Relaxed structures: Ra2PbTeO6

Films of Ra2PbTeO6 with (110) faces were cut to different thicknesses. Each has the bulk's composition, and bare surfaces. Indices refer to the conventional cell of the ordered crystal (Fm-3m). The in-plane lattice was held at the bulk's, and all atoms relaxed.

The (110) surface of Ra2PbTeO6 (Fm-3m), 6.2 Å film, relaxed in HSE06:
20
Lattice="6.1818 0 0 0 8.7423 0 0 0 18.8398" pbc="T T F"
O 1.634 0 7.034
O 4.548 0 7.034
Pb 3.091 4.371 7.768
Ra 0 1.975 7.864
Ra 0 6.767 7.864
Te 3.091 0 8.195
O 3.091 1.941 8.33
O 3.091 6.801 8.33
O 1.355 4.371 9.105
O 4.827 4.371 9.105
O 1.736 0 9.735
O 4.446 0 9.735
O 0 2.43 10.51
O 0 6.312 10.51
Te 0 4.371 10.645
Ra 3.091 2.396 10.976
Ra 3.091 6.347 10.976
Pb 0 0 11.071
O 1.457 4.371 11.805
O 4.725 4.371 11.805

The (110) surface of Ra2PbTeO6 (Fm-3m), 6.2 Å film, relaxed in PBEsol:
20
Lattice="6.1595 0 0 0 8.7108 0 0 0 18.8398" pbc="T T F"
O 1.601 0 6.99
O 4.559 0 6.99
Pb 3.08 4.355 7.748
Ra 0 1.963 7.912
Ra 0 6.748 7.912
Te 3.08 0 8.143
O 3.08 1.964 8.289
O 3.08 6.747 8.289
O 1.366 4.355 9.133
O 4.793 4.355 9.133
O 1.713 0 9.707
O 4.446 0 9.707
O 0 2.392 10.551
O 0 6.319 10.551
Te 0 4.355 10.697
Ra 3.08 2.392 10.928
Ra 3.08 6.318 10.928
Pb 0 0 11.092
O 1.479 4.355 11.849
O 4.681 4.355 11.849

The (110) surface of Ra2PbTeO6 (Fm-3m), 6.2 Å film, relaxed in r2SCAN:
20
Lattice="6.1897 0 0 0 8.7536 0 0 0 18.8398" pbc="T T F"
O 1.633 0 7
O 4.557 0 7
Pb 3.095 4.377 7.762
Ra 0 1.984 7.865
Ra 0 6.77 7.865
Te 3.095 0 8.163
O 3.095 1.952 8.31
O 3.095 6.802 8.31
O 1.37 4.377 9.126
O 4.819 4.377 9.126
O 1.725 0 9.714
O 4.465 0 9.714
O 0 2.425 10.53
O 0 6.328 10.53
Te 0 4.377 10.677
Ra 3.095 2.393 10.975
Ra 3.095 6.36 10.975
Pb 0 0 11.077
O 1.462 4.377 11.84
O 4.727 4.377 11.84

The (110) surface of Ra2PbTeO6 (Fm-3m), 6.2 Å film, relaxed in r2SCAN+rVV10:
20
Lattice="6.1663 0 0 0 8.7205 0 0 0 18.8398" pbc="T T F"
O 1.622 0 6.997
O 4.544 0 6.997
Pb 3.083 4.36 7.761
Ra 0 1.98 7.871
Ra 0 6.74 7.871
Te 3.083 0 8.159
O 3.083 1.951 8.307
O 3.083 6.77 8.307
O 1.368 4.36 9.134
O 4.798 4.36 9.134
O 1.715 0 9.706
O 4.451 0 9.706
O 0 2.409 10.533
O 0 6.311 10.533
Te 0 4.36 10.681
Ra 3.083 2.38 10.969
Ra 3.083 6.341 10.969
Pb 0 0 11.079
O 1.461 4.36 11.843
O 4.705 4.36 11.843

The (110) surface of Ra2PbTeO6 (Fm-3m), 9.2 Å film, relaxed in HSE06:
30
Lattice="6.1818 0 0 0 8.7423 0 0 0 21.919" pbc="T T F"
O 1.615 0 6.729
O 4.567 0 6.729
Ra 0 1.873 7.821
Ra 0 6.869 7.821
Te 3.091 0 7.89
Pb 3.091 4.371 8.042
O 3.091 1.967 8.061
O 3.091 6.775 8.061
O 1.73 0 9.343
O 4.452 0 9.343
O 1.391 4.371 9.551
O 4.79 4.371 9.551
Pb 0 0 10.96
Ra 3.091 2.059 10.96
O 0 2.475 10.96
Te 0 4.371 10.96
O 0 6.267 10.96
Ra 3.091 6.683 10.96
O 1.391 4.371 12.368
O 4.79 4.371 12.368
O 1.73 0 12.576
O 4.452 0 12.576
O 3.091 1.967 13.858
Pb 3.091 4.371 13.877
O 3.091 6.775 13.858
Te 3.091 0 14.029
Ra 0 1.873 14.098
Ra 0 6.869 14.098
O 1.615 0 15.19
O 4.567 0 15.19

The (110) surface of Ra2PbTeO6 (Fm-3m), 9.2 Å film, relaxed in PBEsol:
30
Lattice="6.1595 0 0 0 8.7108 0 0 0 21.919" pbc="T T F"
O 1.579 0 6.726
O 4.58 0 6.726
Te 3.08 0 7.877
Ra 0 1.877 7.875
Ra 0 6.834 7.875
Pb 3.08 4.355 8.007
O 3.08 1.986 8.066
O 3.08 6.725 8.066
O 1.71 0 9.362
O 4.449 0 9.362
O 1.4 4.355 9.538
O 4.76 4.355 9.538
Pb 0 0 10.96
Ra 3.08 2.063 10.96
O 0 2.429 10.96
Te 0 4.355 10.96
O 0 6.282 10.96
Ra 3.08 6.648 10.96
O 1.4 4.355 12.381
O 4.76 4.355 12.381
O 1.71 0 12.557
O 4.449 0 12.557
O 3.08 1.986 13.853
Pb 3.08 4.355 13.912
O 3.08 6.725 13.853
Te 3.08 0 14.042
Ra 0 1.877 14.044
Ra 0 6.834 14.044
O 1.579 0 15.193
O 4.58 0 15.193

The (110) surface of Ra2PbTeO6 (Fm-3m), 9.2 Å film, relaxed in r2SCAN:
30
Lattice="6.1897 0 0 0 8.7536 0 0 0 21.919" pbc="T T F"
O 1.611 0 6.715
O 4.579 0 6.715
Ra 0 1.894 7.828
Ra 0 6.86 7.828
Te 3.095 0 7.877
Pb 3.095 4.377 8.017
O 3.095 1.981 8.054
O 3.095 6.772 8.054
O 1.728 0 9.343
O 4.461 0 9.343
O 1.398 4.377 9.543
O 4.792 4.377 9.543
Pb 0 0 10.96
Ra 3.095 2.072 10.96
O 0 2.47 10.96
Te 0 4.377 10.96
O 0 6.284 10.96
Ra 3.095 6.682 10.96
O 1.398 4.377 12.376
O 4.792 4.377 12.376
O 1.728 0 12.576
O 4.461 0 12.576
O 3.095 1.981 13.865
Pb 3.095 4.377 13.902
O 3.095 6.772 13.865
Te 3.095 0 14.042
Ra 0 1.894 14.091
Ra 0 6.86 14.091
O 1.611 0 15.204
O 4.579 0 15.204

The (110) surface of Ra2PbTeO6 (Fm-3m), 9.2 Å film, relaxed in r2SCAN+rVV10:
30
Lattice="6.1663 0 0 0 8.7205 0 0 0 21.919" pbc="T T F"
O 1.602 0 6.728
O 4.565 0 6.728
Ra 0 1.894 7.849
Ra 0 6.826 7.849
Te 3.083 0 7.886
Pb 3.083 4.36 8.01
O 3.083 1.978 8.069
O 3.083 6.742 8.069
O 1.721 0 9.352
O 4.445 0 9.352
O 1.399 4.36 9.548
O 4.767 4.36 9.548
Pb 0 0 10.96
Ra 3.083 2.07 10.96
O 0 2.453 10.96
Te 0 4.36 10.96
O 0 6.267 10.96
Ra 3.083 6.65 10.96
O 1.399 4.36 12.371
O 4.767 4.36 12.371
O 1.721 0 12.567
O 4.445 0 12.567
O 3.083 1.978 13.85
O 3.083 6.742 13.85
Pb 3.083 4.36 13.909
Te 3.083 0 14.033
Ra 0 1.894 14.07
Ra 0 6.826 14.07
O 1.602 0 15.191
O 4.565 0 15.191

The (110) surface of Ra2PbTeO6 (Fm-3m), 12.3 Å film, relaxed in r2SCAN+rVV10:
40
Lattice="6.1663 0 0 0 8.7205 0 0 0 24.9983" pbc="T T F"
O 1.617 0 6.853
O 4.549 0 6.853
Pb 3.083 4.36 7.847
Ra 0 1.923 7.881
Ra 0 6.798 7.881
Te 3.083 0 8.019
O 3.083 1.969 8.205
O 3.083 6.751 8.205
O 1.383 4.36 9.296
O 4.784 4.36 9.296
O 1.72 0 9.51
O 4.446 0 9.51
O 0 2.428 10.692
Te 0 4.36 10.735
O 0 6.292 10.692
Ra 3.083 2.147 10.964
Ra 3.083 6.573 10.964
Pb 0 0 11.058
O 1.376 4.36 12.069
O 4.79 4.36 12.069
O 1.707 0 12.929
O 4.46 0 12.929
Pb 3.083 4.36 13.94
Ra 0 2.213 14.034
Ra 0 6.507 14.034
Te 3.083 0 14.264
O 3.083 1.932 14.306
O 3.083 6.788 14.306
O 1.363 4.36 15.488
O 4.803 4.36 15.488
O 1.701 0 15.702
O 4.466 0 15.702
O 0 2.391 16.793
O 0 6.329 16.793
Te 0 4.36 16.98
Ra 3.083 2.438 17.117
Ra 3.083 6.283 17.117
Pb 0 0 17.151
O 1.466 4.36 18.146
O 4.7 4.36 18.146
